Relaxed structures from a DFT study of the gas-phase abstraction Ir(MeCp)(chd) + CH3 → Ir(cyclo[C(CH2)CHCHCHCH])(chd) + CH4; chd: 1,3-cyclohexadiene

They can include metastable forms and fragments. Learned potentials proposed many of the starting structures.

A free molecule (12 C, 14 H and 1 Ir atoms, doublet), relaxed in ωB97X-D3(BJ):
27
pbc="F F F"
Ir 0.02 0.219 0.184
C 2.144 0.265 2.796
H 2.847 1.1 2.821
H 2.493 -0.728 3.085
C 0.808 0.461 2.357
C -0.219 -0.552 2.228
H -0.094 -1.601 2.494
C -1.443 0.062 1.801
H -2.413 -0.421 1.704
C -1.151 1.452 1.565
H -1.865 2.2 1.224
C 0.216 1.694 1.895
H 0.727 2.654 1.842
C 1.381 -0.439 -1.29
H 2.447 -0.553 -1.077
C 0.813 0.822 -1.67
H 1.42 1.724 -1.781
C -0.632 0.79 -1.747
H -1.118 1.769 -1.839
C -1.331 -0.34 -2.49
H -2.406 -0.306 -2.253
H -1.246 -0.179 -3.58
C -0.724 -1.689 -2.074
H -0.327 -2.238 -2.946
H -1.491 -2.336 -1.619
C 0.386 -1.462 -1.056
H 0.757 -2.373 -0.572

The reactants' complex (13 C, 18 H and 1 Ir atoms, doublet), relaxed in ωB97X-D3(BJ):
32
pbc="F F F"
Ir -0.219 -0.464 0.127
C -0.252 2.156 2.307
H -0.412 2.403 3.37
H 0.735 2.542 2.014
H -1.017 2.682 1.719
C -0.338 0.672 2.091
C 0.735 -0.271 2.172
H 1.78 -0.026 2.357
C 0.203 -1.584 1.966
H 0.773 -2.512 1.98
C -1.22 -1.474 1.786
H -1.925 -2.294 1.664
C -1.536 -0.074 1.838
H -2.531 0.357 1.727
C 1.039 -0.359 -1.563
H 2.109 -0.151 -1.487
C 0.061 0.689 -1.616
H 0.34 1.745 -1.578
C -1.297 0.19 -1.574
H -2.068 0.953 -1.41
C -1.718 -0.949 -2.493
H -2.704 -1.317 -2.169
H -1.847 -0.573 -3.524
C -0.671 -2.072 -2.433
H -0.254 -2.288 -3.433
H -1.125 -3.009 -2.075
C 0.448 -1.677 -1.479
H 1.147 -2.486 -1.235
C 2.939 2.296 0.241
H 3.978 2.08 0.5
H 2.662 3.303 -0.081
H 2.183 1.509 0.291
